Relaxed structures from a DFT study of one N2 molecule in phosphosilicate glass with one P to eight Si (modelled as Si32P4O74)

They can include metastable forms, forms that only their symmetry keeps from distorting, and reference structures, such as a clean host or a free molecule. Many lattices were held, and may come from another functional. Learned potentials proposed many of the starting structures, and made any amorphous part.

A cell of the film with one added N2 (2 N, 74 O, 4 P and 32 Si atoms), relaxed in r2SCAN+rVV10:
112
Lattice="12.1253 0.0608 -0.2685 0.059 11.2453 0.1404 -0.2671 0.1407 11.6367" pbc="T T T"
O 11.196 3.547 0.037
O 2.44 4.03 0.056
Si 11.041 7.22 0.052
O 3.096 10.459 0.145
Si 6.46 7.975 0.337
O 5.056 8.772 0.347
Si 9.102 9.661 0.278
O 7.146 2.077 0.512
O 7.661 9.016 0.631
O 5.444 0.097 0.676
Si 3.5 3.109 0.834
Si 4.445 10.131 0.955
O 0.928 0.112 1.297
O 6.352 6.797 1.425
O 11.049 6.838 1.631
O 9.693 10.345 1.597
O 2.745 1.956 1.663
O 4.292 4.05 1.878
Si 7.618 2.332 2.051
O 8.513 3.677 2.265
Si 1.558 1.137 2.383
O 4.176 9.917 2.522
O 8.511 1.135 2.637
O 1.705 6.482 2.561
O 0.38 2.081 2.937
O 6.249 2.584 2.911
Si 5.997 6.737 3
Si 9.194 10.899 3.027
P 10.576 6.959 3.104
Si 5.229 3.818 3.161
O 9.515 5.849 3.293
O 6.026 5.195 3.442
O 4.587 7.46 3.4
O 10.13 8.267 3.536
O 2.235 0.378 3.62
Si 9.242 4.261 3.58
O 7.958 10.066 3.624
O 10.682 3.604 3.839
P 1.187 5.923 3.789
O 7.174 7.518 3.771
Si 4.345 9.014 3.848
O 1.1 4.378 3.883
O 11.839 6.449 3.929
O 10.449 10.94 4.031
Si 0.093 3.102 4.133
O 4.311 3.533 4.462
Si 7.215 8.962 4.498
O 5.671 9.457 4.683
O 3.039 9.295 4.76
O 8.328 4.066 4.896
O 2.026 6.362 5.056
Si 2.235 10.679 5.056
O 0.701 10.353 5.396
Si 11.246 10.632 5.394
N 6.745 1.356 5.456
N 7.778 0.957 5.558
O 0.455 2.45 5.56
O 7.929 8.736 5.915
Si 4.53 3.841 6.032
O 2.899 0.225 6.123
O 10.926 0.699 6.161
O 6.049 4.304 6.305
Si 7.653 4.535 6.297
O 10.781 9.358 6.277
O 3.593 5.113 6.499
P 2.16 5.738 6.519
O 8.051 6.085 6.49
Si 11.749 2.008 6.589
O 4.057 2.547 6.84
O 1.059 4.866 6.891
O 10.705 3.114 7.123
Si 8.014 7.596 7.052
Si 3.78 1 7.214
O 2.32 7.03 7.376
O 5.179 0.252 7.457
O 8.199 3.631 7.531
Si 10.477 9.06 7.832
O 6.695 7.731 7.942
O 9.325 7.928 7.93
O 0.586 1.509 8.06
Si 9.553 3.132 8.249
O 7.648 11.232 8.414
O 11.744 8.47 8.635
O 10.109 10.433 8.589
O 3.035 0.974 8.652
Si 2.809 7.212 8.943
O 4.347 7.564 8.877
Si 6.119 11.212 8.912
O 9.415 1.708 8.996
Si 8.963 0.16 9.1
Si 1.736 1.79 9.138
O 2.04 3.364 9.206
Si 5.801 8.14 9.188
O 9.937 4.244 9.372
O 5.754 9.736 9.453
O 2.537 5.841 9.716
O 2.042 8.404 9.688
O 5.871 1.094 9.924
Si 1.705 4.567 10.211
O 0.109 4.92 10.172
Si 0.536 8.657 10.201
O 6.398 7.445 10.521
O 1.315 1.308 10.613
P 10.852 4.631 10.569
O 0.417 10.146 10.798
O 8.744 10.936 10.766
O 10.238 6.035 10.917
Si 5.566 1.544 11.447
O 0.121 7.638 11.401
O 9.791 8.593 11.399
O 4.308 2.576 11.45
Si 1.336 11.188 11.614

A cell of the film with one added N2 (2 N, 74 O, 4 P and 32 Si atoms), relaxed in r2SCAN+rVV10:
112
Lattice="12.1253 0.0608 -0.2685 0.059 11.2453 0.1404 -0.2671 0.1407 11.6367" pbc="T T T"
O 2.406 3.932 -0.002
O 11.008 3.517 0.12
Si 11.01 7.163 0.078
O 3.098 10.418 0.103
Si 6.508 7.982 0.356
O 5.082 8.741 0.385
Si 9.093 9.649 0.354
O 5.459 0.066 0.625
O 7.13 2.079 0.553
Si 3.501 3.078 0.804
O 7.667 9.024 0.778
Si 4.445 10.116 0.936
O 0.969 0.114 1.338
O 6.411 6.713 1.338
O 11.082 6.704 1.636
O 9.68 10.428 1.617
O 2.773 1.955 1.701
O 4.304 4.064 1.794
Si 7.59 2.353 2.098
O 8.488 3.701 2.312
Si 1.581 1.15 2.431
O 4.116 9.992 2.498
O 1.794 6.307 2.613
O 8.482 1.172 2.717
O 6.213 2.604 2.947
Si 5.979 6.741 2.903
O 0.418 2.119 2.998
Si 5.189 3.849 3.12
P 10.614 6.94 3.099
O 4.571 7.523 3.112
Si 9.154 10.925 3.058
O 5.98 5.221 3.418
O 9.553 5.851 3.381
O 10.173 8.278 3.433
Si 9.227 4.266 3.631
O 2.215 0.413 3.703
O 7.138 7.538 3.682
O 7.931 10.083 3.652
Si 4.299 8.992 3.768
O 10.661 3.58 3.894
P 1.23 5.897 3.879
O 11.893 6.502 3.937
O 10.417 10.916 4.049
O 1.088 4.375 4.129
Si 0.075 3.086 4.225
O 4.214 3.589 4.384
Si 7.149 8.955 4.461
O 2.948 9.231 4.64
O 5.609 9.454 4.611
O 8.296 4.091 4.937
Si 2.19 10.605 5.053
O 1.968 6.426 5.162
O 0.65 10.298 5.395
Si 11.197 10.56 5.403
O 0.389 2.447 5.678
O 4.403 7.074 5.737
O 7.87 8.679 5.866
Si 4.43 3.769 5.971
O 10.836 0.628 6.166
P 3.179 6.425 6.18
O 5.962 4.162 6.283
Si 7.55 4.498 6.321
O 10.737 9.289 6.294
O 2.925 11.271 6.327
O 3.388 4.921 6.543
N 11.01 5.854 6.562
O 7.841 6.057 6.592
Si 11.676 1.892 6.657
O 3.903 2.445 6.676
N 11.974 5.718 7.099
Si 7.874 7.602 7.059
Si 3.733 0.931 7.182
O 10.671 3.003 7.254
O 5.203 0.335 7.411
O 2.462 7.071 7.397
O 8.134 3.58 7.53
O 6.554 7.876 7.915
O 9.204 7.922 7.935
Si 10.394 9.017 7.851
O 0.538 1.313 8.078
Si 9.444 3.063 8.304
O 7.59 11.061 8.427
O 3.032 0.976 8.646
O 10.076 10.412 8.595
O 11.648 8.426 8.681
Si 6.058 11.208 8.896
O 9.261 1.645 9.041
Si 2.786 7.167 9.009
Si 1.685 1.715 9.128
O 1.843 3.32 9.117
O 4.343 7.404 9.163
Si 5.734 8.194 9.231
Si 8.944 11.321 9.262
O 9.804 4.186 9.425
O 5.499 9.788 9.435
O 2.343 5.793 9.68
O 1.979 8.378 9.678
O 5.92 1.114 9.905
Si 1.583 4.49 10.193
O -0.016 4.804 10.245
Si 0.48 8.62 10.221
O 6.552 7.611 10.497
O 1.303 1.262 10.622
P 10.711 4.575 10.63
O 8.695 10.854 10.786
O 10.148 6.013 10.923
O 0.385 10.098 10.863
Si 5.583 1.532 11.436
O 4.3 2.535 11.421
O 0.084 7.57 11.402
O 9.785 8.567 11.512
Si 1.335 11.149 11.642

A cell of the film with one added N2 (2 N, 74 O, 4 P and 32 Si atoms), relaxed in r2SCAN+rVV10:
112
Lattice="12.1253 0.0608 -0.2685 0.059 11.2453 0.1404 -0.2671 0.1407 11.6367" pbc="T T T"
O 11.225 3.601 0.05
O 2.506 4.031 0.047
Si 11.088 7.232 0.06
O 3.135 10.468 0.138
Si 6.525 8.024 0.301
O 5.11 8.801 0.292
Si 9.15 9.697 0.302
O 7.207 2.078 0.548
O 5.501 0.105 0.631
O 7.708 9.061 0.674
Si 3.583 3.12 0.815
Si 4.498 10.149 0.924
O 0.98 0.166 1.272
O 6.384 6.805 1.343
O 11.089 6.774 1.621
O 9.729 10.43 1.6
O 2.844 1.966 1.658
O 4.391 4.071 1.837
Si 7.679 2.364 2.083
O 8.556 3.728 2.258
Si 1.631 1.171 2.366
O 4.256 9.935 2.496
O 1.749 6.546 2.575
O 8.603 1.207 2.701
O 0.475 2.145 2.91
Si 6.062 6.768 2.929
O 6.314 2.608 2.955
Si 5.302 3.86 3.142
P 10.619 6.979 3.088
Si 9.263 10.956 3.052
O 9.552 5.888 3.341
O 6.115 5.234 3.402
O 4.65 7.474 3.353
O 10.182 8.312 3.448
O 2.277 0.388 3.604
Si 9.299 4.288 3.576
O 7.245 7.586 3.65
O 8.022 10.145 3.664
O 10.75 3.643 3.8
P 1.232 5.982 3.802
Si 4.41 9.024 3.819
O 1.159 4.437 3.899
O 11.88 6.5 3.937
O 10.536 10.955 4.037
Si 0.16 3.147 4.113
O 4.35 3.619 4.427
Si 7.28 8.985 4.461
O 3.101 9.307 4.727
O 5.73 9.451 4.671
O 8.402 4.054 4.897
Si 2.308 10.693 5.044
O 2.062 6.433 5.07
O 0.78 10.374 5.426
Si 11.322 10.645 5.407
O 0.502 2.471 5.533
O 8.013 8.686 5.854
Si 4.57 3.902 6.001
O 3.004 0.233 6.096
O 10.983 0.715 6.17
O 6.114 4.26 6.28
Si 7.715 4.505 6.295
O 10.851 9.366 6.281
O 3.69 5.211 6.468
P 2.238 5.792 6.521
O 8.085 6.06 6.519
Si 11.824 2.024 6.575
O 4.016 2.623 6.779
O 1.168 4.881 6.893
Si 8.057 7.59 7.029
O 10.793 3.128 7.136
Si 3.854 1.065 7.169
O 5.32 0.443 7.377
O 2.377 7.074 7.394
O 8.269 3.592 7.519
Si 10.53 9.053 7.833
O 6.715 7.785 7.877
O 9.362 7.937 7.915
O 0.697 1.518 8.014
Si 9.629 3.13 8.252
O 7.744 11.269 8.372
O 3.14 1.003 8.624
O 11.784 8.453 8.65
O 10.18 10.428 8.596
Si 6.207 11.305 8.844
O 4.403 7.596 8.915
O 9.516 1.71 9.012
Si 2.864 7.243 8.964
Si 9.039 0.167 9.096
Si 1.829 1.808 9.109
Si 5.851 8.227 9.136
O 2.113 3.385 9.194
N 5.593 4.591 9.34
O 5.757 9.83 9.333
O 9.991 4.258 9.363
O 2.582 5.869 9.728
O 2.087 8.433 9.704
O 5.987 1.147 9.903
N 6.548 4.582 9.91
Si 1.765 4.58 10.206
O 0.167 4.922 10.171
Si 0.578 8.673 10.211
O 6.524 7.582 10.459
O 1.39 1.317 10.575
P 10.898 4.661 10.56
O 0.451 10.169 10.792
O 8.787 10.933 10.753
O 10.292 6.078 10.869
Si 5.647 1.56 11.432
O 4.383 2.586 11.425
O 0.17 7.666 11.424
O 9.842 8.616 11.457
Si 1.384 11.211 11.595

A cell of the film with one added N2 (2 N, 74 O, 4 P and 32 Si atoms), relaxed in r2SCAN+rVV10:
112
Lattice="12.1253 0.0608 -0.2685 0.059 11.2453 0.1404 -0.2671 0.1407 11.6367" pbc="T T T"
O 2.418 4.007 0.122
Si 11.024 7.227 0.088
O 11.103 3.603 0.202
O 3.081 10.443 0.151
Si 6.456 7.983 0.345
O 5.049 8.772 0.377
Si 9.075 9.661 0.358
O 7.121 2.092 0.595
O 5.442 0.088 0.669
O 7.655 8.991 0.748
Si 3.499 3.093 0.879
Si 4.431 10.136 0.965
O 0.937 0.107 1.34
O 6.305 6.743 1.364
O 2.762 1.943 1.734
O 11.069 6.834 1.659
O 9.674 10.387 1.65
O 4.324 4.045 1.884
Si 7.61 2.362 2.129
O 8.474 3.73 2.328
Si 1.555 1.13 2.435
O 4.146 9.945 2.533
O 1.756 6.41 2.57
O 8.541 1.194 2.715
O 0.372 2.08 2.967
O 6.251 2.591 3.014
Si 5.975 6.744 2.952
P 10.607 6.981 3.131
Si 9.19 10.942 3.086
Si 5.228 3.835 3.192
O 9.539 5.884 3.334
O 4.568 7.471 3.358
O 6.016 5.222 3.467
Si 9.237 4.304 3.629
O 10.172 8.297 3.553
O 2.192 0.369 3.692
O 7.163 7.573 3.656
O 7.937 10.133 3.674
P 1.215 5.897 3.808
Si 4.319 9.013 3.842
O 10.663 3.61 3.86
O 1.084 4.36 3.942
O 11.888 6.486 3.934
O 10.443 10.947 4.095
Si 0.065 3.089 4.169
O 4.266 3.567 4.462
Si 7.192 8.974 4.468
O 5.644 9.441 4.683
O 3.015 9.272 4.766
O 8.347 4.141 4.964
O 2.054 6.348 5.075
Si 2.208 10.646 5.11
O 0.678 10.308 5.475
Si 11.221 10.601 5.461
O 0.387 2.418 5.595
O 7.925 8.682 5.859
Si 4.509 3.836 6.033
O 2.889 0.167 6.186
O 10.896 0.662 6.241
O 6.059 4.116 6.322
N 10.626 5.841 6.318
O 10.717 9.337 6.341
Si 7.622 4.523 6.362
O 3.739 5.219 6.493
P 2.256 5.713 6.523
O 7.824 6.1 6.635
Si 11.741 1.963 6.652
O 3.874 2.593 6.81
O 1.268 4.707 6.872
Si 7.877 7.649 7.086
Si 3.745 1.037 7.224
O 10.724 3.049 7.271
N 11.106 6.006 7.307
O 5.226 0.444 7.419
O 2.295 6.992 7.411
O 8.223 3.648 7.583
O 6.526 7.955 7.881
Si 10.376 9.07 7.897
O 9.164 7.999 8.002
O 0.64 1.456 8.068
Si 9.526 3.101 8.347
O 7.6 11.148 8.453
O 3.072 0.987 8.7
O 11.628 8.462 8.708
O 10.074 10.458 8.655
Si 6.063 11.284 8.911
Si 2.741 7.196 8.991
O 4.285 7.528 8.997
O 9.307 1.69 9.086
Si 1.75 1.778 9.177
Si 5.69 8.258 9.196
O 2.011 3.357 9.267
Si 8.947 11.38 9.308
O 5.513 9.853 9.434
O 9.884 4.191 9.496
O 1.962 8.422 9.663
O 2.431 5.848 9.785
O 5.908 1.159 9.947
Si 0.474 8.663 10.228
Si 1.657 4.542 10.286
O 0.055 4.845 10.277
O 6.437 7.601 10.476
O 1.302 1.295 10.645
P 10.791 4.623 10.68
O 0.377 10.147 10.844
O 8.662 10.909 10.829
O 10.199 6.056 10.945
O 0.104 7.633 11.432
Si 5.569 1.559 11.479
O 4.289 2.563 11.477
O 9.781 8.611 11.468
Si 1.321 11.176 11.648

A cell of the film with one added N2 (2 N, 74 O, 4 P and 32 Si atoms), relaxed in r2SCAN+rVV10:
112
Lattice="12.0731 -0.0934 -0.0073 -0.094 11.4388 0.0469 -0.0072 0.0464 11.8446" pbc="T T T"
O 0.375 0.669 0.119
O 3.02 1.066 0.098
Si 4.093 5.949 0.178
O 5.563 1.661 0.299
O 1.319 3.095 0.349
Si 8.558 10.187 0.414
O 9.924 11.03 0.36
Si 7.135 1.409 0.462
O 7.599 4.832 0.462
O 7.321 11.231 0.556
Si 1.596 1.53 0.666
O 4.024 9.877 0.744
O 9.976 2.749 0.792
Si 1.444 4.634 0.751
P 6.955 6.095 0.782
O 3.006 5.021 0.921
O 5.427 6.011 1.13
O 8.598 9.238 1.73
O 7.631 2.173 1.815
O 7.594 6.804 2.038
O 6.044 8.838 2.052
Si 9.142 2.64 2.188
O 0.695 4.835 2.196
Si 4.651 9.612 2.186
O 1.578 1.271 2.252
O 0.728 7.403 2.377
Si 7.501 8.371 2.53
O 4.89 11.035 2.95
O 9.366 4.024 3.022
P 0.554 6.135 3.064
O 3.666 8.694 3.105
O 9.656 1.475 3.176
Si 1.106 0.361 3.475
O 1.787 10.403 3.587
O 11.524 11.316 3.575
O 11.218 5.851 3.724
O 7.7 8.537 4.126
Si 10.258 0.411 4.206
Si 10.294 4.591 4.215
O 1.616 5.861 4.202
Si 2.789 9.383 4.29
O 9.127 10.666 4.571
Si 5.031 11.151 4.562
O 1.519 1.294 4.727
O 11.317 3.468 4.798
O 4.8 1.259 4.943
O 6.518 10.753 5.004
Si 7.859 9.843 5.106
O 2.001 8.293 5.189
O 3.869 10.212 5.209
O 3.991 6.65 5.351
Si 2.358 6.723 5.364
O 9.369 5.09 5.452
O 10.605 1.098 5.639
N 10.883 8.329 6.039
Si 11.192 2.522 6.122
O 5.092 3.363 6.156
Si 1.685 1.416 6.298
P 4.672 1.878 6.376
O 6.08 5.698 6.622
Si 4.978 6.869 6.634
O 3.144 2.008 6.659
O 5.787 8.247 6.704
O 8.023 9.439 6.677
O 7.63 3.621 6.838
O 1.833 6.081 6.758
O 0.549 2.404 6.859
Si 9.062 4.366 6.877
O 1.458 11.324 6.928
Si 6.153 4.171 7.116
N 11.121 7.932 7.05
O 10.194 3.243 7.159
O 5.423 1.196 7.422
Si 6.853 8.961 7.705
O 4.028 6.836 7.953
O 9.069 5.429 8.082
O 3.48 10.545 8.074
Si 2.66 5.985 8.155
P 1.993 10.93 8.346
O 3.114 4.479 8.537
O 6.097 10.175 8.451
O 5.729 4.068 8.665
O 1.248 9.586 8.666
O 7.414 7.983 8.878
Si 4.7 10.466 9.184
O 1.909 0.543 9.302
O 11.378 5.601 9.327
O 1.804 6.601 9.353
Si 4.367 4.154 9.536
Si 9.784 5.425 9.535
O 4.83 0.288 10.11
O 4.289 9.177 10.092
Si 0.429 6.465 10.182
Si 0.598 9.419 10.191
O 4.055 2.792 10.279
O 9.566 4.015 10.27
O 9.214 6.721 10.327
O 11.495 10.42 10.251
O 10.501 1.516 10.397
Si 8.026 7.814 10.369
O 11.997 7.885 10.411
O 4.514 5.366 10.602
O 8.434 9.272 10.942
Si 11.137 0.218 11.143
Si 4.342 1.448 11.108
O 7.992 2.043 11.058
Si 9.505 2.629 11.071
O 1.861 9.515 11.201
Si 3.383 9.008 11.42
O 0.711 5.641 11.534
O 6.937 7.217 11.46
O 3.451 7.457 11.849

A cell of the film with one added N2 (2 N, 74 O, 4 P and 32 Si atoms), relaxed in r2SCAN+rVV10:
112
Lattice="12.0731 -0.0934 -0.0073 -0.094 11.4388 0.0469 -0.0072 0.0464 11.8446" pbc="T T T"
O 0.385 0.667 0.128
O 3.029 1.072 0.099
Si 4.074 5.98 0.161
O 5.574 1.667 0.294
O 1.323 3.095 0.345
Si 8.564 10.19 0.413
O 9.93 11.034 0.365
Si 7.146 1.413 0.457
O 7.554 4.834 0.46
O 7.328 11.235 0.548
Si 1.605 1.534 0.671
Si 1.427 4.638 0.74
O 4.035 9.896 0.743
O 9.983 2.75 0.81
P 6.931 6.108 0.781
O 2.981 5.055 0.895
O 5.4 6.051 1.122
O 8.599 9.238 1.726
O 7.636 2.168 1.817
O 7.579 6.807 2.036
O 6.046 8.855 2.065
Si 9.144 2.636 2.202
O 0.685 4.831 2.19
Si 4.65 9.625 2.19
O 1.587 1.278 2.257
O 0.725 7.397 2.373
Si 7.501 8.375 2.53
N 4.417 3.266 2.818
O 9.363 4.019 3.035
O 4.886 11.042 2.969
N 5.339 3.796 3.143
P 0.55 6.129 3.062
O 3.656 8.7 3.092
O 9.647 1.467 3.191
Si 1.12 0.38 3.488
O 1.8 10.423 3.61
O 11.538 11.333 3.591
O 11.216 5.849 3.727
O 7.714 8.532 4.126
Si 10.265 0.411 4.221
Si 10.291 4.593 4.225
O 1.616 5.851 4.196
Si 2.791 9.377 4.293
O 9.153 10.649 4.586
Si 5.039 11.132 4.583
O 1.531 1.32 4.735
O 11.314 3.47 4.809
O 4.801 1.227 4.997
O 6.535 10.745 5.008
Si 7.875 9.833 5.112
O 1.992 8.286 5.178
O 3.888 10.174 5.22
O 3.986 6.65 5.345
Si 2.353 6.718 5.36
O 9.366 5.092 5.462
O 10.602 1.103 5.654
Si 11.19 2.527 6.135
O 5.086 3.345 6.183
Si 1.682 1.422 6.309
P 4.67 1.862 6.42
O 6.07 5.69 6.614
Si 4.975 6.868 6.627
O 3.142 1.996 6.696
O 5.793 8.24 6.699
O 8.034 9.425 6.681
O 7.627 3.615 6.835
O 1.832 6.079 6.757
O 0.546 2.409 6.873
Si 9.056 4.366 6.884
O 1.449 11.324 6.923
Si 6.153 4.169 7.122
O 10.191 3.248 7.172
O 5.422 1.197 7.476
Si 6.854 8.956 7.703
O 4.026 6.842 7.946
O 9.044 5.421 8.097
O 3.477 10.554 8.066
Si 2.661 5.985 8.152
P 1.989 10.931 8.34
O 6.096 10.175 8.439
O 3.125 4.48 8.53
O 5.741 4.081 8.675
O 1.247 9.586 8.664
O 7.407 7.983 8.883
Si 4.702 10.483 9.172
O 1.903 0.544 9.296
O 11.366 5.642 9.294
O 1.806 6.592 9.355
Si 4.373 4.167 9.539
Si 9.78 5.434 9.538
O 4.833 0.301 10.105
O 4.288 9.199 10.087
Si 0.424 6.471 10.175
Si 0.602 9.434 10.194
O 4.06 2.809 10.289
O 9.597 4.031 10.294
O 9.208 6.726 10.335
O 11.495 10.429 10.252
O 10.516 1.527 10.409
Si 8.023 7.821 10.372
O -0.062 7.989 10.423
O 4.509 5.389 10.594
O 8.439 9.278 10.939
Si 4.348 1.458 11.107
O 8.006 2.056 11.061
Si 9.521 2.639 11.085
Si 11.145 0.224 11.151
O 1.862 9.551 11.203
Si 3.383 9.039 11.416
O 0.671 5.626 11.521
O 6.931 7.232 11.463
O 3.431 7.485 11.833

A cell of the film with one added N2 (2 N, 74 O, 4 P and 32 Si atoms), relaxed in r2SCAN+rVV10:
112
Lattice="12.0731 -0.0934 -0.0073 -0.094 11.4388 0.0469 -0.0072 0.0464 11.8446" pbc="T T T"
O 3.042 1.067 0.098
O 0.402 0.621 0.187
O 5.582 1.699 0.246
Si 4.088 5.935 0.173
O 1.313 3.078 0.342
Si 7.147 1.432 0.447
Si 8.544 10.201 0.398
O 9.912 11.043 0.357
O 7.602 4.829 0.452
O 7.311 11.25 0.531
Si 1.62 1.522 0.681
Si 1.435 4.62 0.744
O 4.03 9.871 0.737
P 6.952 6.089 0.772
O 9.989 2.766 0.865
O 2.996 5.01 0.912
O 5.425 5.994 1.123
O 8.578 9.256 1.718
O 7.614 2.179 1.82
O 7.597 6.805 2.02
O 6.03 8.817 2.057
Si 9.115 2.643 2.234
O 0.689 4.822 2.191
Si 4.645 9.604 2.184
O 1.634 1.294 2.273
O 0.718 7.389 2.36
Si 7.497 8.37 2.517
O 4.898 11.023 2.95
O 9.318 4.023 3.076
P 0.54 6.125 3.054
O 3.642 8.698 3.094
O 9.599 1.471 3.229
O 11.622 -0.075 3.501
Si 1.117 0.39 3.484
O 1.784 10.425 3.617
O 11.199 5.846 3.705
O 7.714 8.532 4.11
Si 10.266 0.413 4.225
Si 10.279 4.601 4.237
O 1.59 5.859 4.204
Si 2.785 9.386 4.295
O 9.171 10.637 4.606
Si 5.047 11.133 4.563
O 1.508 1.321 4.742
O 11.309 3.477 4.808
O 4.8 1.237 4.947
O 6.542 10.747 4.997
Si 7.878 9.826 5.104
O 1.988 8.297 5.184
O 3.889 10.188 5.21
O 3.966 6.64 5.34
Si 2.334 6.726 5.362
O 9.384 5.115 5.489
O 10.644 1.096 5.651
Si 11.201 2.532 6.134
O 5.106 3.341 6.145
Si 1.685 1.432 6.312
P 4.677 1.861 6.377
O 6.063 5.687 6.599
Si 4.962 6.858 6.614
O 3.152 2.007 6.666
O 5.781 8.229 6.679
O 8.024 9.394 6.667
O 7.633 3.629 6.834
O 1.813 6.097 6.764
O 0.558 2.428 6.878
Si 9.065 4.369 6.899
O 1.452 11.338 6.935
Si 6.151 4.166 7.104
O 10.197 3.244 7.172
O 5.42 1.176 7.426
N 8.458 0.806 7.743
Si 6.844 8.931 7.69
O 4.024 6.836 7.941
O 9.05 5.406 8.124
O 3.465 10.53 8.075
Si 2.651 5.995 8.152
P 1.983 10.929 8.349
O 6.078 10.145 8.425
O 3.101 4.485 8.524
N 8.695 0.27 8.688
O 5.718 4.066 8.651
O 1.226 9.591 8.665
O 7.402 7.965 8.873
Si 4.694 10.447 9.174
O 1.91 0.538 9.313
O 11.381 5.648 9.298
O 1.815 6.614 9.364
Si 4.353 4.147 9.518
Si 9.797 5.44 9.558
O 4.836 0.27 10.101
O 4.293 9.159 10.088
O 4.032 2.772 10.234
Si 0.434 6.476 10.185
Si 0.599 9.429 10.201
O 9.635 4.05 10.338
O 9.218 6.739 10.339
O 11.504 10.437 10.272
Si 8.015 7.815 10.367
O -0.071 7.987 10.435
O 10.588 1.572 10.472
O 4.504 5.347 10.598
O 8.414 9.273 10.938
Si 4.348 1.446 11.082
O 8.048 2.07 11.076
Si 9.559 2.661 11.133
Si 11.161 0.227 11.182
O 1.872 9.516 11.197
O 6.922 7.208 11.449
Si 3.389 8.998 11.417
O 0.697 5.622 11.523
O 3.452 7.447 11.85

A cell of the film with one added N2 (2 N, 74 O, 4 P and 32 Si atoms), relaxed in r2SCAN+rVV10:
112
Lattice="12.0731 -0.0934 -0.0073 -0.094 11.4388 0.0469 -0.0072 0.0464 11.8446" pbc="T T T"
O 0.366 0.69 0.096
O 3.018 1.051 0.113
Si 4.079 5.968 0.196
O 5.564 1.686 0.267
O 9.91 11.059 0.328
Si 7.136 1.413 0.413
O 1.337 3.101 0.367
O 7.58 4.836 0.45
Si 8.553 10.201 0.384
O 7.302 11.232 0.492
Si 1.591 1.529 0.667
O 9.991 2.741 0.744
P 6.953 6.114 0.749
Si 1.441 4.637 0.784
O 3.997 9.894 0.762
O 2.998 5.046 0.955
O 5.429 6.046 1.121
O 8.6 9.284 1.722
O 7.658 2.15 1.769
O 7.624 6.844 1.973
O 6.049 8.862 2.015
Si 9.168 2.618 2.144
O 0.7 4.82 2.236
Si 4.654 9.625 2.19
O 1.555 1.261 2.251
O 0.741 7.388 2.406
Si 7.503 8.397 2.5
O 9.403 4.001 2.976
O 4.89 11.05 2.953
O 9.686 1.451 3.129
P 0.552 6.125 3.099
O 3.701 8.691 3.127
Si 1.111 0.34 3.474
O 1.806 10.389 3.564
O 11.534 11.28 3.587
O 11.206 5.847 3.739
N 6.495 4.01 3.807
N 6.193 5.08 3.805
O 7.685 8.545 4.101
Si 10.26 0.396 4.185
Si 10.29 4.568 4.198
O 1.595 5.854 4.254
Si 2.805 9.383 4.296
O 9.127 10.653 4.549
Si 5.031 11.171 4.566
O 1.528 1.268 4.727
O 11.32 3.459 4.794
O 4.805 1.278 4.96
O 6.519 10.766 4.999
Si 7.852 9.845 5.088
O 2.014 8.301 5.198
O 3.867 10.234 5.215
O 9.323 5.036 5.415
O 3.973 6.623 5.397
Si 2.343 6.73 5.404
O 10.585 1.094 5.617
Si 11.183 2.507 6.113
O 5.066 3.354 6.241
Si 1.674 1.386 6.301
P 4.66 1.861 6.408
O 3.13 1.975 6.681
O 6.052 5.689 6.72
Si 4.963 6.871 6.671
O 5.788 8.241 6.689
O 8.019 9.441 6.657
O 1.807 6.127 6.811
O 0.534 2.372 6.854
O 7.615 3.616 6.886
Si 9.052 4.352 6.867
O 1.444 11.293 6.926
O 10.183 3.228 7.148
Si 6.14 4.157 7.191
O 5.41 1.153 7.438
Si 6.852 8.963 7.688
O 9.102 5.444 8.045
O 4.011 6.891 7.989
O 3.468 10.514 8.074
Si 2.657 6.017 8.192
P 1.982 10.898 8.342
O 3.133 4.505 8.527
O 6.089 10.161 8.451
O 5.736 4.032 8.742
O 1.235 9.555 8.667
O 7.427 7.983 8.851
Si 4.693 10.464 9.182
O 1.897 0.512 9.299
O 11.393 5.614 9.326
O 1.818 6.595 9.419
Si 9.796 5.431 9.508
Si 4.346 4.153 9.564
O 4.814 0.297 10.097
O 4.288 9.189 10.113
O 9.568 4.019 10.233
Si 0.426 6.464 10.22
Si 0.589 9.415 10.197
O 11.488 10.418 10.243
O 10.505 1.518 10.346
O 3.985 2.792 10.289
O 9.217 6.72 10.306
Si 8.031 7.813 10.342
O 11.987 7.883 10.436
O 4.484 5.366 10.626
O 8.444 9.263 10.93
O 7.993 2.05 11.011
Si 9.509 2.629 11.026
Si 11.134 0.231 11.115
Si 4.323 1.449 11.103
O 1.85 9.526 11.205
O 6.923 7.21 11.408
Si 3.372 9.023 11.432
O 0.681 5.635 11.574
O 3.435 7.473 11.864
